Relaxed structures from a DFT study of interstitial Fe at the perfect screw dislocation in Si (Fd-3m)

They can include metastable forms and reference structures, such as a clean host or a free molecule. Learned potentials proposed many of the starting structures, and made any amorphous part.

The defect in the dipole's cell (FeSi576, charge -1, net moment 2.9 μB), relaxed in r2SCAN:
577
Lattice="20.3435 -18.8596 1.9249 19.8426 18.8596 -1.9245 0 0 15.3992" pbc="T T T"
Si 28.888 9.82 -0.948
Si 13.284 8.966 -0.689
Si 26.654 9.075 -0.728
Si 13.278 6.611 -0.624
Si 15.505 9.769 -0.551
Si 24.413 13.01 -0.574
Si 17.763 5.876 -0.46
Si 24.436 5.927 -0.527
Si 19.973 9.04 -0.493
Si 22.195 9.845 -0.534
Si 15.507 12.126 -0.52
Si 22.189 12.203 -0.486
Si 19.981 6.683 -0.448
Si 17.723 12.936 -0.449
Si 17.79 3.522 -0.318
Si 17.704 15.292 -0.321
Si 19.916 16.104 -0.295
Si 15.734 0.365 -0.026
Si 39.057 0.382 0.003
Si 19.85 18.455 -0.05
Si 13.568 -0.451 0.051
Si 5.594 0.444 0.08
Si 28.799 0.529 0.284
Si 24.645 -3.504 0.395
Si 13.503 -2.81 0.362
Si 5.483 2.788 0.36
Si 34.482 3.463 0.379
Si 26.866 -2.696 0.538
Si 11.317 -3.699 0.647
Si 32.254 2.668 0.565
Si 7.715 3.511 0.61
Si 11.305 -6.018 0.722
Si 7.707 5.886 0.704
Si 29.145 -6.667 0.837
Si 30.009 6.683 0.868
Si 30.016 9.039 0.932
Si 9.052 -6.682 1.047
Si 9.924 9.019 0.97
Si 9.923 6.654 1.051
Si 31.36 -5.897 1.182
Si 27.76 6.005 1.18
Si 12.16 9.763 1.191
Si 25.545 9.851 1.244
Si 31.355 -3.521 1.275
Si 27.741 3.685 1.26
Si 14.408 5.846 1.347
Si 25.544 12.215 1.302
Si 6.764 -2.661 1.377
Si 12.202 2.681 1.352
Si 16.632 6.644 1.44
Si 23.322 6.708 1.409
Si 16.627 8.999 1.389
Si 23.318 9.065 1.375
Si 18.847 9.806 1.431
Si 14.381 12.917 1.387
Si 4.546 -3.486 1.498
Si 33.584 -2.79 1.52
Si 25.559 2.795 1.537
Si 14.423 3.488 1.494
Si 21.103 5.903 1.484
Si 18.84 12.162 1.47
Si 21.058 12.968 1.462
Si 10.283 -0.547 1.604
Si 18.914 2.736 1.64
Si 21.125 3.547 1.618
Si 21.032 15.321 1.601
Si 33.481 -0.44 1.79
Si 25.504 0.436 1.841
Si 23.338 -0.382 1.918
Si 2.196 0.418 1.904
Si 12.403 0.356 1.885
Si 18.988 0.385 1.906
Si 35.702 0.363 1.899
Si 16.781 -0.431 1.956
Si 6.674 -0.337 2.027
Si 19.168 -16.129 2.196
Si 21.374 -15.305 2.205
Si 21.278 -3.54 2.21
Si 16.831 -2.783 2.188
Si 35.638 2.703 2.248
Si 21.344 -12.95 2.335
Si 19.085 -6.702 2.34
Si 14.618 -3.587 2.293
Si 23.489 -2.724 2.255
Si 4.361 3.577 2.287
Si 16.867 -12.226 2.378
Si 23.562 -12.146 2.41
Si 16.867 -9.865 2.427
Si 23.563 -9.789 2.441
Si 19.09 -9.059 2.383
Si 14.63 -5.942 2.423
Si 21.304 -5.895 2.35
Si 14.639 -13.032 2.464
Si 25.79 -6.627 2.513
Si 10.153 -2.77 2.515
Si 12.41 -9.086 2.628
Si 25.784 -8.982 2.578
Si 12.414 -6.738 2.635
Si 28.042 -3.494 2.582
Si 31.125 3.517 2.601
Si 28.027 -5.862 2.702
Si 8.812 2.869 2.656
Si 31.139 5.872 2.727
Si 28.807 0.564 2.809
Si 8.708 0.563 2.932
Si 28.889 9.836 2.911
Si 7.933 -5.863 3.038
Si 11.057 5.851 3.045
Si 32.509 -6.745 3.105
Si 28.89 2.871 3.105
Si 26.66 9.075 3.15
Si 7.944 -3.495 3.155
Si 30.251 -2.769 3.223
Si 11.06 3.485 3.186
Si 13.282 6.637 3.231
Si 26.659 6.718 3.164
Si 13.277 8.999 3.165
Si 24.436 5.933 3.333
Si 15.505 9.78 3.296
Si 22.192 9.838 3.314
Si 15.499 12.137 3.323
Si 24.409 13 3.265
Si 34.712 -3.585 3.437
Si 17.756 5.868 3.388
Si 19.976 6.676 3.398
Si 19.971 9.033 3.354
Si 22.188 12.195 3.361
Si 17.718 12.94 3.402
Si 36.926 -2.783 3.542
Si 3.397 -2.717 3.48
Si 15.562 2.699 3.476
Si 17.779 3.512 3.528
Si 24.45 3.578 3.461
Si 17.696 15.297 3.53
Si 22.241 2.767 3.566
Si 19.908 16.108 3.557
Si 26.772 -0.338 3.713
Si 3.242 -0.377 3.818
Si 36.877 -0.429 3.772
Si 15.606 0.357 3.831
Si 22.292 0.417 3.832
Si 32.502 0.362 3.842
Si 39.083 0.386 3.829
Si 19.835 18.458 3.823
Si 13.38 -0.458 3.932
Si 20.102 -0.402 3.86
Si 5.407 0.439 3.898
Si 22.496 -16.093 4.104
Si 18.017 -15.345 4.136
Si 17.951 -3.569 4.128
Si 20.162 -2.754 4.106
Si 30.385 -0.546 4.131
Si 24.637 -3.487 4.242
Si 13.489 -2.802 4.211
Si 5.472 2.798 4.212
Si 34.513 3.488 4.243
Si 17.999 -12.989 4.279
Si 24.684 -12.929 4.337
Si 20.221 -12.18 4.269
Si 20.217 -9.823 4.31
Si 15.753 -6.725 4.336
Si 22.437 -6.658 4.3
Si 17.971 -5.924 4.259
Si 13.531 -12.239 4.441
Si 15.753 -9.082 4.369
Si 22.44 -9.017 4.351
Si 24.66 -5.85 4.394
Si 26.857 -2.665 4.36
Si 32.291 2.682 4.404
Si 26.907 -12.148 4.508
Si 13.535 -9.886 4.506
Si 26.91 -9.794 4.519
Si 11.257 -3.523 4.462
Si 7.657 3.686 4.496
Si 11.264 -5.898 4.559
Si 7.667 6.005 4.569
Si 29.147 -6.684 4.691
Si 30.011 6.668 4.712
Si 29.139 -9.042 4.766
Si 9.928 9.027 4.822
Si 30.014 9.027 4.779
Si 9.047 -6.662 4.907
Si 9.92 6.669 4.897
Si 31.4 -6.019 5.016
Si 27.799 5.888 5.044
Si 31.416 -3.7 5.089
Si 27.799 3.512 5.145
Si 12.158 9.778 5.068
Si 25.53 9.874 5.092
Si 6.773 -2.694 5.197
Si 12.212 2.651 5.229
Si 14.407 5.834 5.194
Si 16.627 8.999 5.235
Si 23.312 9.067 5.226
Si 25.53 12.227 5.156
Si 14.385 12.909 5.245
Si 4.552 -3.502 5.336
Si 14.431 3.471 5.348
Si 21.096 5.907 5.333
Si 16.63 6.64 5.289
Si 23.313 6.71 5.26
Si 18.849 9.804 5.278
Si 18.845 12.161 5.315
Si 21.064 12.971 5.309
Si 33.602 -2.812 5.371
Si 25.571 2.788 5.39
Si 21.041 15.327 5.445
Si 8.69 0.535 5.453
Si 18.905 2.736 5.486
Si 21.116 3.552 5.466
Si 33.665 -0.453 5.675
Si 6.571 -0.37 5.732
Si 18.968 0.385 5.732
Si 25.69 0.443 5.66
Si 16.778 -0.434 5.76
Si 23.464 -0.374 5.761
Si 2.197 0.417 5.802
Si 35.829 0.363 5.754
Si 12.3 0.326 5.878
Si 19.157 -16.124 6.021
Si 21.37 -15.313 6.046
Si 16.824 -2.784 6.029
Si 14.613 -3.593 6.138
Si 21.289 -3.53 6.064
Si 23.506 -2.716 6.114
Si 35.672 2.703 6.098
Si 4.355 3.576 6.14
Si 21.348 -12.957 6.182
Si 16.877 -12.212 6.229
Si 19.096 -9.05 6.235
Si 19.091 -6.694 6.194
Si 21.311 -5.886 6.202
Si 14.655 -13.015 6.328
Si 23.568 -12.153 6.259
Si 16.874 -9.854 6.279
Si 23.562 -9.797 6.29
Si 14.629 -5.947 6.264
Si 25.79 -9.014 6.421
Si 12.406 -6.729 6.437
Si 25.785 -6.652 6.357
Si 28.01 -3.5 6.403
Si 8.82 2.756 6.363
Si 31.123 3.483 6.449
Si 12.404 -9.086 6.451
Si 28.01 -5.866 6.544
Si 10.162 -2.879 6.508
Si 31.132 5.853 6.57
Si 30.363 -0.576 6.653
Si 10.266 -0.573 6.783
Si 28.887 9.823 6.756
Si 7.916 -5.858 6.898
Si 30.259 -2.883 6.929
Si 11.04 5.846 6.887
Si 32.504 -6.727 7.002
Si 7.914 -3.494 7.035
Si 11.028 3.478 7.008
Si 26.65 6.728 6.968
Si 13.283 8.965 7.009
Si 26.653 9.076 6.973
Si 28.913 2.759 7.086
Si 13.278 6.61 7.075
Si 15.505 9.768 7.145
Si 24.412 13.01 7.126
Si 17.762 5.876 7.24
Si 24.436 5.928 7.174
Si 19.972 9.04 7.207
Si 22.194 9.845 7.166
Si 15.506 12.125 7.173
Si 22.189 12.204 7.214
Si 17.724 12.929 7.249
Si 34.716 -3.599 7.292
Si 3.416 -2.719 7.322
Si 15.579 2.707 7.335
Si 24.445 3.573 7.307
Si 19.98 6.683 7.252
Si 36.924 -2.786 7.401
Si 22.234 2.767 7.407
Si 17.789 3.522 7.382
Si 17.704 15.283 7.376
Si 19.914 16.102 7.402
Si 32.402 0.319 7.549
Si 22.288 0.413 7.636
Si 19.854 18.453 7.647
Si 3.372 -0.375 7.676
Si 20.081 -0.403 7.686
Si 26.667 -0.37 7.707
Si 36.878 -0.436 7.663
Si 15.734 0.365 7.673
Si 39.066 0.385 7.701
Si 13.568 -0.451 7.751
Si 5.596 0.444 7.779
Si 22.486 -16.09 7.959
Si 18.039 -15.338 7.982
Si 17.942 -3.564 7.975
Si 20.154 -2.753 7.951
Si 28.787 0.533 7.987
Si 18.009 -12.985 8.127
Si 20.227 -12.178 8.115
Si 22.437 -6.662 8.15
Si 17.964 -5.921 8.108
Si 24.645 -3.504 8.095
Si 13.503 -2.81 8.062
Si 5.483 2.788 8.058
Si 34.528 3.47 8.083
Si 24.686 -12.928 8.196
Si 20.22 -9.823 8.158
Si 15.749 -9.081 8.219
Si 22.441 -9.019 8.199
Si 15.744 -6.724 8.187
Si 24.66 -5.862 8.242
Si 26.867 -2.695 8.237
Si 32.313 2.641 8.219
Si 13.521 -12.229 8.294
Si 11.317 -3.698 8.347
Si 7.715 3.511 8.309
Si 26.901 -12.129 8.405
Si 13.521 -9.865 8.354
Si 26.907 -9.778 8.396
Si 11.305 -6.017 8.423
Si 7.707 5.885 8.403
Si 29.144 -6.669 8.536
Si 29.143 -9.034 8.617
Si 30.014 6.671 8.561
Si 30.02 9.031 8.63
Si 9.923 9.017 8.67
Si 9.052 -6.68 8.75
Si 9.922 6.653 8.751
Si 31.36 -5.901 8.881
Si 27.762 6.005 8.879
Si 12.159 9.76 8.89
Si 25.544 9.851 8.944
Si 31.356 -3.526 8.975
Si 27.751 3.685 8.955
Si 14.408 5.846 9.047
Si 25.544 12.216 9.003
Si 6.763 -2.661 9.077
Si 12.202 2.681 9.051
Si 16.631 6.645 9.14
Si 23.322 6.708 9.109
Si 16.626 9 9.088
Si 23.317 9.066 9.075
Si 18.846 9.806 9.131
Si 14.383 12.901 9.086
Si 4.545 -3.486 9.198
Si 33.591 -2.812 9.216
Si 25.565 2.795 9.236
Si 14.423 3.488 9.194
Si 21.102 5.904 9.184
Si 18.839 12.161 9.171
Si 21.057 12.968 9.162
Si 10.283 -0.547 9.304
Si 18.913 2.736 9.34
Si 21.124 3.547 9.319
Si 21.03 15.321 9.301
Si 33.49 -0.47 9.486
Si 25.502 0.435 9.543
Si 23.336 -0.381 9.619
Si 2.199 0.417 9.602
Si 12.402 0.357 9.585
Si 18.988 0.386 9.605
Si 35.707 0.356 9.584
Si 16.781 -0.431 9.656
Si 6.673 -0.337 9.728
Si 19.16 -16.122 9.875
Si 21.369 -15.304 9.898
Si 21.278 -3.54 9.909
Si 16.831 -2.784 9.888
Si 21.344 -12.949 10.034
Si 19.087 -6.7 10.04
Si 21.305 -5.894 10.05
Si 14.618 -3.588 9.993
Si 23.489 -2.724 9.955
Si 35.664 2.696 9.951
Si 4.359 3.576 9.985
Si 16.877 -12.22 10.076
Si 23.562 -12.146 10.109
Si 16.872 -9.862 10.127
Si 23.563 -9.788 10.141
Si 19.093 -9.057 10.083
Si 14.63 -5.943 10.123
Si 14.654 -13.027 10.169
Si 25.791 -6.626 10.213
Si 10.153 -2.769 10.215
Si 12.412 -9.089 10.327
Si 25.784 -8.982 10.277
Si 12.415 -6.74 10.334
Si 28.044 -3.49 10.281
Si 31.145 3.486 10.254
Si 28.028 -5.86 10.401
Si 8.812 2.869 10.356
Si 31.149 5.853 10.417
Si 28.805 0.558 10.509
Si 8.707 0.563 10.632
Si 28.891 9.831 10.607
Si 7.932 -5.862 10.739
Si 11.057 5.851 10.744
Si 32.508 -6.749 10.804
Si 28.9 2.863 10.799
Si 26.661 9.074 10.849
Si 7.944 -3.494 10.856
Si 30.255 -2.764 10.921
Si 11.06 3.485 10.886
Si 13.282 6.636 10.931
Si 26.66 6.717 10.864
Si 13.277 8.998 10.866
Si 24.437 5.932 11.032
Si 15.505 9.778 10.997
Si 22.191 9.839 11.014
Si 15.5 12.133 11.026
Si 24.408 13 10.965
Si 34.72 -3.605 11.131
Si 17.756 5.869 11.088
Si 19.975 6.677 11.098
Si 19.97 9.033 11.055
Si 22.187 12.196 11.061
Si 17.718 12.941 11.103
Si 36.929 -2.791 11.238
Si 3.396 -2.717 11.18
Si 15.562 2.699 11.176
Si 17.778 3.512 11.227
Si 24.453 3.578 11.159
Si 17.694 15.298 11.233
Si 22.243 2.767 11.265
Si 19.907 16.107 11.258
Si 26.77 -0.34 11.415
Si 3.241 -0.377 11.519
Si 36.876 -0.439 11.453
Si 15.605 0.357 11.531
Si 22.292 0.417 11.532
Si 32.519 0.351 11.509
Si 39.083 0.377 11.524
Si 19.83 18.456 11.524
Si 13.38 -0.458 11.632
Si 20.102 -0.402 11.56
Si 5.406 0.439 11.599
Si 22.493 -16.093 11.798
Si 18.032 -15.347 11.831
Si 17.951 -3.569 11.828
Si 20.162 -2.754 11.805
Si 30.396 -0.537 11.83
Si 24.637 -3.487 11.941
Si 13.489 -2.802 11.911
Si 5.47 2.798 11.91
Si 34.542 3.492 11.921
Si 18.001 -12.99 11.98
Si 24.683 -12.93 12.036
Si 20.221 -12.18 11.969
Si 20.218 -9.823 12.01
Si 15.754 -6.727 12.036
Si 22.437 -6.658 11.999
Si 17.972 -5.924 11.959
Si 13.538 -12.243 12.144
Si 15.755 -9.084 12.069
Si 22.441 -9.017 12.051
Si 24.66 -5.85 12.094
Si 26.857 -2.665 12.06
Si 32.268 2.701 12.095
Si 26.906 -12.15 12.207
Si 13.536 -9.889 12.206
Si 26.907 -9.796 12.219
Si 11.257 -3.524 12.161
Si 7.655 3.686 12.195
Si 11.264 -5.899 12.258
Si 7.667 6.005 12.269
Si 29.143 -6.689 12.39
Si 30.016 6.656 12.407
Si 29.136 -9.047 12.465
Si 9.928 9.026 12.522
Si 30.016 9.019 12.473
Si 9.048 -6.665 12.605
Si 9.919 6.668 12.597
Si 31.395 -6.032 12.716
Si 27.801 5.886 12.743
Si 31.396 -3.715 12.788
Si 27.807 3.511 12.843
Si 12.158 9.777 12.768
Si 25.53 9.873 12.791
Si 6.772 -2.693 12.897
Si 12.211 2.651 12.929
Si 14.407 5.834 12.894
Si 16.627 8.999 12.937
Si 23.312 9.067 12.925
Si 25.53 12.227 12.855
Si 4.551 -3.502 13.036
Si 14.431 3.471 13.048
Si 21.096 5.907 13.033
Si 16.63 6.64 12.99
Si 23.313 6.71 12.959
Si 18.849 9.806 12.979
Si 18.844 12.163 13.017
Si 14.387 12.904 12.951
Si 21.064 12.972 13.01
Si 33.597 -2.883 13.078
Si 25.576 2.787 13.086
Si 21.041 15.328 13.146
Si 8.69 0.535 13.153
Si 18.905 2.736 13.185
Si 21.116 3.552 13.164
Si 33.684 -0.552 13.314
Si 6.57 -0.37 13.433
Si 35.837 0.344 13.425
Si 18.967 0.385 13.431
Si 25.691 0.443 13.362
Si 16.777 -0.434 13.459
Si 23.465 -0.373 13.461
Si 2.193 0.415 13.503
Si 12.3 0.325 13.578
Si 19.168 -16.133 13.713
Si 21.377 -15.314 13.746
Si 16.824 -2.784 13.728
Fe 33.639 1.745 13.668
Si 14.613 -3.593 13.837
Si 21.289 -3.53 13.764
Si 23.506 -2.716 13.813
Si 35.729 2.732 13.783
Si 4.355 3.576 13.841
Si 21.349 -12.958 13.881
Si 16.874 -12.214 13.93
Si 19.096 -9.05 13.935
Si 19.092 -6.694 13.894
Si 21.312 -5.886 13.902
Si 14.653 -13.016 14.039
Si 23.568 -12.153 13.959
Si 16.875 -9.856 13.98
Si 23.563 -9.797 13.99
Si 14.629 -5.948 13.964
Si 12.404 -9.087 14.148
Si 25.79 -9.014 14.121
Si 12.405 -6.73 14.135
Si 25.786 -6.651 14.057
Si 28.011 -3.496 14.103
Si 8.82 2.756 14.063
Si 28.011 -5.865 14.243
Si 10.162 -2.879 14.207
Si 31.094 3.504 14.161
Si 30.386 -0.57 14.341
Si 31.127 5.867 14.282
Si 10.266 -0.573 14.482
Si 7.916 -5.86 14.596
Si 30.259 -2.875 14.629
Si 11.041 5.846 14.587
Si 32.503 -6.728 14.705
Si 7.914 -3.495 14.733
Si 11.028 3.479 14.707
Si 26.651 6.727 14.666
Si 28.901 2.758 14.794
Si 34.722 -3.604 15.013
Si 3.415 -2.719 15.022
Si 15.579 2.707 15.034
Si 24.446 3.573 15.004
Si 36.923 -2.776 15.103
Si 22.235 2.766 15.105
Si 22.288 0.413 15.335
Si 32.394 0.381 15.26
Si 3.37 -0.375 15.377
Si 20.081 -0.403 15.385
Si 26.675 -0.371 15.407
Si 36.86 -0.423 15.366
Si 22.487 -16.091 15.661
Si 18.085 -15.336 15.69
Si 17.942 -3.564 15.674
Si 20.154 -2.753 15.651
Si 18.006 -12.98 15.829
Si 20.228 -12.179 15.815
Si 22.436 -6.663 15.849
Si 17.964 -5.921 15.808
Si 24.686 -12.928 15.896
Si 20.22 -9.824 15.858
Si 15.748 -9.081 15.919
Si 22.441 -9.02 15.899
Si 15.744 -6.724 15.887
Si 24.659 -5.863 15.941
Si 13.514 -12.222 15.995
Si 26.902 -12.128 16.105
Si 13.519 -9.86 16.054
Si 26.907 -9.777 16.096
Si 29.143 -9.032 16.317
